Relaxed structures: NiAl(110) on TaN(11−20) (ε-TaN structure)

The metal film is strained to fit the substrate, and the learned potential PET-MAD placed it. DFT then relaxed the substrate's upper half and the film's two nearest planes, with the rest of the film rigid.

The substrate's slab alone (48 N and 48 Ta atoms), relaxed in r2SCAN+rVV10:
96
Lattice="-8.9876 2.9043 0 0 -11.617 0 0 0 28.0362" pbc="T T F"
N -7.264 -8.713 5.5
N -1.728 -8.713 5.5
N -7.264 -5.809 5.5
N -1.728 -5.808 5.5
N -7.264 -2.905 5.5
N -1.728 -2.904 5.5
N -7.264 0 5.5
N -1.728 0 5.5
Ta -2.825 -10.165 6.363
Ta -6.167 -7.261 6.363
Ta -2.825 -7.261 6.363
Ta -6.167 -4.357 6.363
Ta -2.825 -4.356 6.363
Ta -6.167 -1.453 6.363
Ta -2.825 -1.452 6.363
Ta -6.167 1.452 6.363
N -4.496 -8.713 6.464
Ta -0.002 -8.713 6.491
N -4.496 -5.809 6.464
Ta -0.002 -5.808 6.491
N -4.496 -2.904 6.464
Ta -0.002 -2.904 6.491
N -4.496 0 6.464
Ta -0.002 0 6.491
Ta -4.494 -8.713 8.682
Ta -4.494 -5.809 8.682
Ta -4.494 -2.904 8.682
Ta -4.494 0 8.682
Ta -1.54 -10.165 8.845
Ta -7.449 -7.261 8.846
Ta -1.54 -7.261 8.845
Ta -7.449 -4.357 8.846
Ta -1.54 -4.357 8.845
Ta -7.449 -1.453 8.846
Ta -1.54 -1.453 8.845
Ta -7.449 1.452 8.846
N -0.001 -8.713 9.249
N -0.001 -5.809 9.249
N -0.001 -2.905 9.249
N -0.001 0 9.249
N -6.259 -8.713 9.819
N -2.729 -8.713 9.819
N -6.259 -5.808 9.819
N -2.729 -5.808 9.819
N -6.259 -2.904 9.819
N -2.729 -2.904 9.819
N -6.259 0 9.819
N -2.729 0 9.819
Ta 0 -8.713 11.341
Ta 0 -5.809 11.341
Ta 0 -2.904 11.341
Ta 0 0 11.341
Ta -2.999 -10.164 11.399
Ta -5.988 -7.261 11.399
Ta -2.999 -7.26 11.399
Ta -5.988 -4.356 11.399
Ta -2.999 -4.356 11.399
Ta -5.988 -1.452 11.399
Ta -2.999 -1.452 11.399
Ta -5.988 1.452 11.399
N -4.493 -8.713 12.217
N -4.493 -5.808 12.217
N -4.493 -2.904 12.217
N -4.493 0 12.217
N -7.247 -8.713 12.347
N -1.74 -8.713 12.346
N -7.247 -5.808 12.347
N -1.74 -5.808 12.346
N -7.247 -2.904 12.347
N -1.74 -2.904 12.346
N -7.247 0 12.347
N -1.74 0 12.346
Ta -1.529 -10.165 13.951
Ta -7.457 -7.26 13.951
Ta -4.493 -7.26 14.007
Ta -1.529 -7.26 13.951
Ta -7.457 -4.356 13.951
Ta -4.493 -4.356 14.007
Ta -1.529 -4.356 13.951
Ta -7.457 -1.452 13.951
Ta -4.493 -1.451 14.007
Ta -1.529 -1.452 13.951
Ta -7.457 1.452 13.951
Ta -4.493 1.453 14.007
N 0.001 -8.712 14.488
N 0.001 -5.808 14.488
N 0.001 -2.904 14.488
N 0.001 0 14.488
N -5.984 -8.712 14.607
N -3.002 -8.712 14.607
N -5.984 -5.808 14.607
N -3.002 -5.808 14.607
N -5.984 -2.904 14.607
N -3.002 -2.904 14.607
N -5.984 0.001 14.607
N -3.002 0.001 14.607

The strained film alone (36 Al and 36 Ni atoms), relaxed in r2SCAN+rVV10:
72
Lattice="-8.9876 2.9043 0 0 -11.617 0 0 0 28.0362" pbc="T T F"
Al -4.835 -8.794 16.685
Al -6.832 -6.858 16.685
Al -1.839 -5.89 16.685
Al -8.83 -4.922 16.685
Al -3.837 -3.954 16.685
Al -5.834 -2.018 16.685
Al -0.841 -1.05 16.685
Al -7.831 -0.082 16.685
Al -2.838 0.887 16.685
Ni -0.341 -10.246 16.855
Ni -2.339 -8.31 16.855
Ni -4.336 -6.374 16.855
Ni -6.333 -4.438 16.855
Ni -1.34 -3.47 16.855
Ni -8.33 -2.502 16.855
Ni -3.337 -1.534 16.855
Ni -5.334 0.403 16.855
Ni -7.332 2.339 16.855
Ni -3.838 -9.764 18.809
Al -1.341 -9.279 18.789
Al -8.331 -8.311 18.789
Ni -5.835 -7.827 18.809
Al -3.338 -7.343 18.789
Ni -0.842 -6.859 18.809
Ni -7.832 -5.891 18.809
Al -5.335 -5.407 18.789
Ni -2.839 -4.923 18.809
Al -0.342 -4.439 18.789
Al -7.333 -3.471 18.789
Ni -4.836 -2.987 18.809
Al -2.34 -2.503 18.789
Ni -6.833 -1.051 18.809
Al -4.337 -0.567 18.789
Ni -1.84 -0.083 18.809
Ni -8.831 0.885 18.809
Al -6.334 1.37 18.789
Ni -0.342 -10.247 20.826
Al -4.836 -8.795 20.826
Ni -2.339 -8.311 20.826
Al -6.833 -6.859 20.826
Ni -4.337 -6.375 20.826
Al -1.84 -5.891 20.826
Al -8.831 -4.923 20.826
Ni -6.334 -4.439 20.826
Al -3.837 -3.955 20.826
Ni -1.341 -3.471 20.826
Ni -8.331 -2.503 20.826
Al -5.835 -2.019 20.826
Ni -3.338 -1.535 20.826
Al -0.841 -1.051 20.826
Al -7.832 -0.082 20.826
Ni -5.335 0.401 20.826
Al -2.839 0.886 20.826
Ni -7.333 2.338 20.826
Ni -3.837 -9.763 22.846
Al -1.341 -9.279 22.846
Al -8.331 -8.311 22.846
Ni -5.835 -7.827 22.846
Al -3.338 -7.343 22.846
Ni -0.841 -6.859 22.846
Ni -7.832 -5.891 22.846
Al -5.335 -5.407 22.846
Ni -2.839 -4.923 22.846
Al -0.342 -4.439 22.846
Al -7.333 -3.471 22.846
Ni -4.836 -2.987 22.846
Al -2.339 -2.503 22.846
Ni -6.833 -1.051 22.846
Al -4.337 -0.567 22.846
Ni -1.84 -0.083 22.846
Ni -8.831 0.885 22.846
Al -6.334 1.37 22.846
